Relaxed structures: amorphous Ge18Te69Se13

A learned potential made each cell by melting and quenching, and DFT then relaxed it at 0 K.

A cell of the glass, with its volume free (18 Ge, 13 Se and 69 Te atoms), relaxed in r2SCAN+rVV10:
100
Lattice="15.1122 0 0 0 15.1122 0 0 0 15.1122" pbc="T T T"
Te 1.477 7.842 0.037
Te 6.757 12.104 0.33
Te 6.686 3.019 0.509
Se 8.995 8.51 0.479
Te 3.058 3.888 0.555
Te 11.004 11.833 0.623
Se 5.398 8.486 0.731
Te 12.304 7.627 0.812
Ge 0.91 5.395 0.854
Ge 7.292 6.825 1.153
Ge 14.511 9.032 1.176
Se 9.23 0.152 1.302
Ge 8.888 12.943 1.644
Te 11.085 3.379 1.697
Te 0.214 1.832 1.817
Ge 6.343 10.231 2.119
Te 14.454 12.809 2.186
Te 2.097 13.194 2.234
Te 5.463 4.309 2.549
Ge 7.481 1.224 2.698
Te 3.436 7.751 2.709
Ge 2.584 0.693 2.844
Te 5.444 14.486 2.78
Se 14.793 5.622 2.898
Te 8.714 9.325 2.874
Te 9.934 5.333 3.254
Te 14.994 10.061 3.501
Te 11.791 1.588 3.751
Ge 0.195 3.452 3.818
Se 5.083 11.198 3.905
Te 8.808 12.515 4.219
Te 7.796 4.031 4.393
Te 5.374 7.174 4.669
Te 1.247 7.668 4.673
Se 2.298 4.069 4.804
Ge 5.659 15.076 5.293
Te 8.351 15.069 5.286
Te 1.837 0.089 5.436
Te 13.213 3.233 5.404
Ge 4.852 9.523 5.604
Te 12.537 13.431 5.647
Se 5.327 2.214 6.09
Ge 2.905 2.265 6.275
Te 13.236 7.675 6.422
Te 9.897 9.527 6.432
Te 2.363 9.61 6.428
Te 14.827 12.16 6.47
Te 4.561 13.376 6.883
Te 10.4 6.976 7.286
Te 9.455 3.309 7.566
Te 14.864 5.692 7.573
Te 7.125 12.343 7.599
Te 7.68 5.657 7.683
Te 3.646 6.917 8.018
Te 5.915 9.879 8.015
Te 13.891 9.997 7.959
Te 11.498 14.448 8.004
Te 13.448 1.189 8.627
Te 2.317 2.815 8.753
Te 10.088 11.039 8.754
Te 4.426 4.569 9.339
Te 6.74 0.76 9.628
Te 0.39 14.774 9.67
Te 14.41 7.098 10.014
Te 2.118 10.386 10.131
Te 9.888 2.965 10.198
Te 12.11 4.707 10.227
Te 8.579 8.884 10.222
Ge 2.919 7.88 10.344
Te 7.408 5.977 10.381
Te 8.631 14.004 10.604
Te 14.259 11.813 11.047
Te 3.347 13.953 10.978
Te 11.74 12.947 11.42
Te 1.411 6.059 11.471
Te 6.084 12.082 11.467
Te 11.201 8.686 11.694
Te 6.061 2.28 11.759
Se 4.766 8.28 11.856
Ge 4.005 10.563 11.981
Ge 0.256 0.641 12.137
Ge 11.23 6.09 12.276
Ge 3.852 1.006 12.407
Se 1.894 2.392 12.39
Te 14.156 9.345 12.418
Te 12.992 1.715 12.473
Te 7.822 10.286 12.622
Te 8.771 14.836 13.357
Ge 2.713 13.448 13.525
Te 13.542 6.465 13.733
Te 6.939 5.487 13.822
Te 3.949 5.832 13.84
Te 9.83 4.675 13.937
Ge 11.127 13.71 13.871
Se 0.505 14.244 13.989
Se 3.064 11.179 14.128
Se 4.171 15.059 14.531
Se 14.466 4.189 14.552
Te 14.318 11.198 14.848
Te 12.591 0.534 14.913

A cell of the glass, with its volume free (18 Ge, 13 Se and 69 Te atoms), relaxed in r2SCAN+rVV10:
100
Lattice="15.2858 0 0 0 15.2858 0 0 0 15.2858" pbc="T T T"
Te 14.465 15.281 0.514
Te 3.246 0.983 0.587
Te 11.682 11.394 0.701
Te 7.863 9.997 0.932
Te 1.932 12.542 1.048
Ge 13.565 2.341 1.058
Te 11.078 3.301 1.186
Te 0.297 4.006 1.349
Te 7.479 6.581 1.259
Se 8.669 12.44 1.391
Te 13.428 7.704 1.749
Te 6.359 2.723 1.866
Te 10.535 7.258 1.862
Te 1.312 10.004 2.045
Te 11.622 14.781 2.27
Te 3.791 5.64 2.449
Se 5.142 9.695 2.622
Ge 5.658 7.367 2.946
Te 1.625 0.98 2.98
Te 8.408 4.06 3.339
Te 5.833 0.528 3.391
Ge 1.476 13.566 3.392
Te 9.143 15.213 3.426
Te 12.529 2.044 3.483
Te 1.574 6.887 3.774
Te 12.579 9.217 3.941
Ge 3.14 10.194 3.914
Te 14.315 12.833 3.86
Te 13.611 4.858 3.97
Te 7.786 10.314 4.386
Te 3.698 1.362 4.999
Te 3.251 12.557 5.034
Te 10.224 11.37 5.274
Te 14.898 8.885 5.44
Te 9.12 2.444 5.541
Te 5.003 4.621 5.579
Te 6.254 7.183 5.634
Ge 9.21 13.759 5.631
Te 9.124 6.837 5.733
Te 2.927 8.302 5.735
Te 0.371 1.35 5.989
Ge 14.813 3.806 6.017
Te 6.617 13.6 6.087
Te 14.029 12.898 6.548
Te 6.442 10.925 6.747
Te 12.919 0.136 6.974
Te 1.454 5.111 7.241
Te 9.265 4.717 7.354
Te 6.171 1.305 7.501
Se 13.134 4.021 7.733
Te 10.209 14.781 7.828
Te 14.16 8.303 8.132
Te 5.415 3.895 8.258
Se 4.036 0.291 8.491
Ge 14.608 5.677 8.598
Te 10.663 11.712 8.76
Te 10.881 8.733 9.169
Te 3.63 9.625 9.549
Te 1.437 11.345 9.573
Te 7.241 6.68 9.892
Te 3.302 5.862 9.999
Te 8.276 9.192 10.075
Te 5.861 12.135 10.428
Te 1.339 2.21 10.518
Te 14.053 13.509 10.648
Ge 4.827 0.407 10.721
Te 11.429 1.044 10.678
Te 9.105 2.463 10.759
Se 10.901 5.73 10.771
Se 14.826 5.267 10.934
Te 7.17 14.56 10.889
Te 13.103 9.044 11.034
Te 11.447 12.493 11.253
Se 5.341 2.621 11.492
Ge 3.179 3.698 11.513
Ge 3.135 7.935 11.546
Ge 12.933 6.508 11.633
Se 3.108 14.654 12.015
Ge 1.249 10.93 12.124
Ge 11.018 3.706 12.273
Te 6.545 6.04 12.505
Te 0.746 8.404 12.59
Ge 4.521 12.815 12.551
Se 8.857 11.621 12.875
Te 0.046 1.478 12.96
Te 14.957 12.711 13.138
Se 10.029 8.219 13.153
Te 5.161 8.284 13.192
Se 3.249 10.985 13.411
Te 11.573 0.254 13.475
Se 2.751 4.497 13.693
Te 13.22 5.855 14.168
Te 9.019 0.459 14.305
Se 9.464 4.524 14.352
Ge 9.838 10.131 14.548
Ge 8.174 13.284 14.465
Ge 1.568 2.678 14.71
Ge 10.729 6.506 14.663
Te 5.631 13.343 14.831
Te 13.763 9.88 15.127

A cell of the glass, with its volume free (18 Ge, 13 Se and 69 Te atoms), relaxed in r2SCAN+rVV10:
100
Lattice="15.1426 0 0 0 15.1426 0 0 0 15.1426" pbc="T T T"
Te 1.539 14.507 0.223
Se 14.351 7.005 0.834
Te 4.206 14.861 0.785
Ge 7.19 5.574 0.897
Te 1.49 11.838 0.968
Te 2.214 2.906 1.058
Te 3.702 8.029 1.096
Se 12.431 10.387 1.196
Te 12.784 2.672 1.295
Te 7.703 0.226 1.813
Te 9.347 12.522 1.896
Se 10.425 7.355 1.99
Se 13.48 13.652 2.142
Ge 12.682 6.718 2.51
Te 6.244 2.503 2.682
Te 7.698 8.99 2.905
Ge 13.226 0.734 3.006
Te 1.49 4.799 2.965
Te 4.011 5.991 3.087
Te 5.413 10.535 3.16
Ge 12.425 4.331 3.28
Ge 11.429 13.296 3.336
Te 4.191 0.778 3.505
Te 2.295 12.652 3.617
Te 9.939 3.898 3.95
Te 1.967 9.179 3.98
Te 0.261 1.491 4.138
Ge 15.122 11.013 4.17
Se 11.202 0.335 4.304
Te 6.921 6.885 4.544
Te 13.198 8.337 4.498
Te 11.223 11.341 5.018
Te 0.452 7.122 5.114
Te 6.454 12.254 5.071
Te 13.921 3.581 5.333
Te 9.622 6.026 5.672
Te 7.756 1.74 5.864
Te 4.704 4.585 5.918
Te 13.833 14.394 6.327
Te 4.779 8.449 6.447
Te 5.057 1.89 6.57
Te 2.973 12.807 6.608
Se 14.887 10.616 6.693
Ge 12.987 12.009 6.843
Te 12.122 5.382 7.143
Ge 6.459 10.572 7.079
Se 8.632 9.521 7.228
Se 9.006 13.298 7.435
Ge 0.933 14.093 7.606
Se 1.698 1.216 7.739
Te 1.729 4.806 7.674
Ge 8.843 0.521 7.91
Te 11.305 1.378 8.109
Te 12.055 7.99 8.104
Te 2.566 9.166 8.212
Te 4.888 14.156 8.246
Te 6.915 4.906 8.598
Ge 5.291 6.958 8.652
Ge 2.86 6.746 9.083
Te 12.203 11.524 9.3
Te 5.569 11.647 9.302
Te 14.81 4.191 9.439
Ge 9.859 12.625 9.548
Ge 8.541 9.037 9.551
Te 10.661 3.489 9.719
Ge 0.861 1.914 9.878
Te 7.357 0.768 10.03
Te 4.582 3.306 9.959
Te 0.53 13.103 10.008
Te 10.261 7.179 10.132
Te 6.12 8.683 10.464
Te 14.251 0.193 10.826
Se 8.983 10.904 10.954
Te 15.045 8.456 11.104
Te 7.822 5.32 11.26
Se 2.719 1.977 11.402
Te 9.354 14.463 11.429
Te 2.164 6.853 11.586
Te 3.022 14.04 11.765
Te 3.291 11.214 12.073
Te 11.106 2.229 12.211
Te 5.207 4.89 12.394
Te 5.427 14.949 12.973
Te 14.734 3.001 13.057
Te 12.36 4.488 13.255
Se 11.778 8.068 13.254
Te 0.087 10.047 13.342
Te 6.797 12.577 13.287
Te 11.586 12.991 13.352
Te 1.675 4.515 14.053
Se 8.985 5.511 14.201
Te 5.762 7.316 14.454
Te 8.506 9.675 14.493
Te 4.583 11.333 14.488
Te 8.81 1.416 14.604
Ge 10.024 7.556 14.79
Ge 13.394 8.846 14.796
Te 11.293 0.126 14.965
Te 5.878 3.368 14.997
Ge 10.569 11.257 15.1

A cell of the glass, with its volume free (18 Ge, 13 Se and 69 Te atoms), relaxed in r2SCAN+rVV10:
100
Lattice="15.1743 0 0 0 15.1743 0 0 0 15.1743" pbc="T T T"
Te 3.564 13.6 0.236
Te 4.883 4.581 0.548
Se 13.85 9.558 0.511
Te 8.249 2.604 0.889
Te 9.787 4.958 0.946
Te 2.318 5.643 0.868
Ge 12.306 7.777 1.025
Te 6.659 9.96 1.235
Te 5.759 0.182 1.432
Te 12.106 1.337 1.475
Te 2.504 9.121 1.489
Ge 1.791 1.666 1.769
Te 13.741 5.75 1.879
Ge 11.831 3.916 2.178
Ge 10.587 10.817 2.272
Te 1.011 14.419 2.429
Te 4.23 2.26 2.62
Se 10.71 8.475 2.664
Te 0.13 3.096 3.161
Te 3.54 7.242 3.236
Te 7.109 6.591 3.336
Te 2.927 11.263 3.304
Se 8.624 11.539 3.414
Te 12.313 12.39 3.419
Te 9.459 0.529 3.923
Te 7.208 3.958 4.204
Ge 10.049 13.224 4.406
Se 13.07 0.143 4.535
Te 5.284 10.677 4.616
Te 11.262 3.854 4.744
Te 2.153 4.074 4.799
Te 1.357 6.725 4.931
Te 0.721 10.331 4.909
Te 3.552 14.564 4.999
Te 0.668 14.875 5.121
Te 7.162 0.412 5.47
Ge 6.276 7.101 5.824
Te 8.795 7.742 5.811
Ge 12.621 1.925 5.939
Te 13.293 6.344 6.329
Te 5.329 4.692 6.436
Te 12.791 9.988 6.431
Te 4.41 8.782 6.675
Se 14.667 2.671 6.962
Te 2.291 11.6 7.031
Te 10.082 12.815 6.984
Te 4.175 0.343 7.447
Ge 8.135 14.43 7.629
Te 6.602 12.224 7.709
Se 11.27 1.254 7.805
Se 9.527 4.624 7.801
Se 13.415 12.057 7.834
Ge 13.528 4.432 8.106
Te 3.305 6.263 8.064
Ge 13.387 8.158 8.216
Te 9.49 8.828 8.378
Ge 0.295 11.15 8.656
Ge 11.324 3.418 8.812
Te 15.052 14.834 8.817
Te 4.271 13.147 8.985
Se 0.351 8.83 9.087
Se 15.124 5.373 9.622
Te 7.195 7.545 9.567
Ge 8.149 5.113 9.664
Te 6.266 3.269 9.893
Te 11.592 7.294 10.022
Te 1.856 2.829 10.191
Te 8.217 15.155 10.168
Te 7.136 11.198 10.409
Te 4.483 6.221 10.606
Te 0.82 12.912 10.624
Te 3.923 8.998 10.764
Te 9.554 12.826 10.775
Te 14.575 1.56 10.854
Te 3.484 0.765 11.117
Te 10.925 2.96 11.4
Ge 13.616 6.028 11.443
Te 12.039 14.662 11.508
Te 12.568 10.547 11.635
Te 9.515 5.28 11.886
Ge 13.663 12.838 12.214
Te 6.971 2.673 12.527
Se 15.148 7.474 12.683
Te 8.019 9.556 12.736
Te 13.553 3.85 13.048
Te 5.119 13.055 13.108
Te 4.333 2.22 13.355
Ge 13.339 8.842 13.47
Te 3.539 9.129 13.467
Te 1.147 4.337 13.671
Te 6.421 6.129 13.76
Se 11.431 7.493 13.975
Ge 6.023 8.639 14.22
Te 1.516 11.655 14.28
Te 7.501 13.699 14.251
Te 1.303 1.614 14.366
Te 10.255 1.305 14.594
Te 14.487 13.347 14.598
Ge 8.244 11.227 14.752
Se 10.573 11.432 15.158

A cell of the glass, with its volume free (18 Ge, 13 Se and 69 Te atoms), relaxed in r2SCAN+rVV10:
100
Lattice="15.2574 0 0 0 15.2574 0 0 0 15.2574" pbc="T T T"
Te 9.824 9.245 0.841
Te 0.626 11.534 0.774
Ge 8.583 14.974 0.971
Ge 12.352 9.776 1.109
Te 6.375 10.813 1.147
Te 2.764 13.365 1.094
Te 10.797 5.448 1.538
Te 3.653 10.329 1.538
Te 5.939 15.221 1.503
Se 13.812 7.981 1.73
Te 3.221 7.465 1.755
Te 12.294 15.178 2.053
Se 0.973 4.619 2.195
Te 7.249 3.263 2.531
Te 12.718 2.558 2.743
Te 12.233 11.841 2.716
Te 0.383 2.213 2.908
Ge 14.809 12.106 3.07
Te 3.389 1.339 3.169
Ge 8.791 5.269 3.195
Ge 12.351 6.781 3.191
Te 9.807 14.588 3.281
Ge 9.279 8.909 3.352
Te 7.223 7.32 3.467
Ge 2.368 14.301 3.534
Ge 6.705 11.493 3.619
Se 15.234 14.364 3.81
Te 6.573 14.148 4
Te 2.01 7.974 4.177
Ge 0.808 5.631 4.341
Se 8.92 11.021 4.433
Se 11.178 8.29 4.632
Te 10.45 2.225 4.855
Se 5.342 9.977 4.894
Te 0.152 10.481 5.042
Se 3.332 12.693 4.993
Te 4.822 4.851 5.211
Te 13.614 5.642 5.233
Te 9.958 4.873 5.512
Te 7.992 1.193 6.124
Te 2.25 4.296 6.111
Te 11.721 11.931 6.547
Te 0.585 1.31 6.808
Ge 6.38 10.483 6.995
Ge 4.321 13.644 6.99
Te 14.451 12.271 7.086
Te 4.635 0.972 7.185
Te 8.646 9.128 7.239
Se 6.625 12.859 7.244
Te 13.596 15.104 7.337
Te 3.848 7.895 7.448
Te 5.686 5.739 7.688
Te 7.959 3.339 7.865
Te 0.209 8.517 8.001
Ge 2.454 0.6 8.568
Te 0.1 5.835 8.617
Se 4.851 9.874 8.681
Te 11.195 4.713 8.9
Te 2.514 13.262 8.912
Te 10.466 12.235 8.995
Te 12.724 2.411 9.087
Te 8.281 7.224 9.245
Te 9.7 14.88 9.15
Te 12.354 8.544 9.561
Ge 13.118 6.078 9.979
Te 6.954 2.135 10.219
Te 1.156 9.828 10.521
Te 13.99 11.415 10.6
Te 14.84 14.039 10.742
Ge 2.549 1.589 10.867
Ge 10.155 8.119 10.949
Te 11.267 1.01 10.965
Te 3.531 7.891 11.092
Se 0.256 1.962 11.286
Se 3.543 3.736 11.282
Te 8.352 4.04 11.687
Te 6.315 5.994 12.016
Te 9.454 10.425 12.011
Te 5.762 12.468 12.005
Te 6.768 9.777 12.134
Te 1.281 5.736 12.404
Te 3.607 15.014 12.449
Ge 12.976 5.809 12.472
Te 8.088 13.837 12.518
Te 2.112 11.261 13.043
Te 10.569 6.611 13.089
Ge 0.374 3.414 13.187
Se 14.665 7.124 13.511
Te 15.094 14.074 13.524
Te 5.632 1.33 13.643
Ge 3.891 3.292 13.633
Te 3.688 9.061 13.562
Te 13.095 3.5 13.738
Te 13.083 10.368 13.902
Te 12.551 13.079 13.975
Te 5.13 5.464 14.49
Se 1.94 2.538 14.795
Te 9.095 12.757 14.865
Te 9.897 1.592 14.964
Te 7.792 3.469 15.062

A cell of the glass, with its volume free (18 Ge, 13 Se and 69 Te atoms), relaxed in r2SCAN+rVV10:
100
Lattice="15.0978 0 0 0 15.0978 0 0 0 15.0978" pbc="T T T"
Te 3.251 14.569 0.465
Te 4.116 3.333 0.705
Te 10.698 3.209 0.917
Ge 6.591 9.094 0.856
Te 14.173 6.119 1.166
Se 2.702 6.725 1.17
Se 7.037 6.792 1.269
Te 7.258 14.156 1.331
Te 14.299 0.313 1.519
Se 10.67 7.473 1.556
Ge 2.53 9.064 1.553
Te 8.627 10.527 1.628
Ge 13.924 9.051 1.735
Ge 11.75 5.402 2.029
Te 11.637 11.879 2.07
Te 4.746 10.022 2.498
Te 8.362 3.326 2.69
Ge 1.175 5.803 2.81
Se 1.835 3.486 2.876
Ge 8.738 7.086 2.962
Te 4.29 14.073 3.028
Te 13.242 2.217 3.238
Se 0.84 9.436 3.155
Te 10.074 14.562 3.251
Te 14.07 13.151 3.407
Te 5.388 5.31 4.027
Te 12.346 8.812 3.986
Te 8.431 9.386 4.17
Se 11.497 4.874 4.363
Te 5.241 1.163 4.488
Ge 8.998 5.165 4.601
Te 8.904 1.491 4.83
Ge 3.087 4.317 4.766
Ge 11.999 14.098 4.963
Se 1.689 6.265 5.108
Te 1.045 14.619 5.178
Ge 14.454 1.531 5.478
Te 13.653 10.611 5.669
Te 5.245 7.401 5.835
Te 6.69 13.1 6.115
Te 3.365 2.181 6.312
Te 12.862 6.534 6.3
Te 11.178 12.019 6.336
Se 12.502 0.677 6.598
Se 2.386 10.643 6.687
Te 9.297 7.479 6.756
Te 0.422 3.163 7.249
Te 8.995 14.217 7.155
Se 14.794 13.476 7.287
Te 7.1 10.731 7.55
Ge 6.969 6.467 7.619
Te 6.964 3.833 7.876
Te 13.078 4.298 7.996
Ge 4.014 9.278 8.017
Te 9.696 3.684 8.111
Ge 1.608 12.304 8.186
Te 13.3 8.614 8.341
Te 10.489 9.233 8.548
Te 3.603 13.963 8.516
Te 2.527 7.013 8.774
Te 6.927 0.476 9.025
Te 13.195 12.139 9.283
Te 3.885 4.247 9.619
Se 6.492 7.552 9.707
Te 11.454 14.433 9.897
Te 6.768 11.246 10.18
Te 14.125 6.703 10.332
Te 9.894 5.342 10.397
Te 0.581 11.444 10.415
Te 3.748 10.471 10.527
Ge 2.758 0.18 10.616
Te 0.396 1.276 10.603
Te 8.973 1.195 10.742
Te 4.889 1.808 10.896
Ge 5.705 5.678 10.94
Ge 2.744 8.076 11.112
Te 9.752 12.331 11.066
Te 7.819 4.441 11.953
Te 0.367 8.234 12.295
Ge 8.405 14.264 12.341
Te 13.83 4.411 12.409
Te 12.289 0.84 12.533
Te 5.878 13.698 12.485
Se 2.585 13.889 12.523
Te 10.562 8.595 12.725
Te 14.9 14.555 12.702
Te 4.286 6.804 12.861
Te 1.468 5.098 12.961
Te 12.993 10.247 13.45
Se 6.497 9.306 13.539
Te 8.688 10.729 13.475
Te 11.987 6.268 13.628
Te 2.301 2.582 13.834
Te 2.333 10.298 14.32
Te 6.386 2.597 14.416
Te 11.702 12.486 14.456
Te 13.358 2.553 14.599
Ge 5.647 0.054 14.669
Te 9.327 15.005 14.688
Te 0.099 11.846 14.775
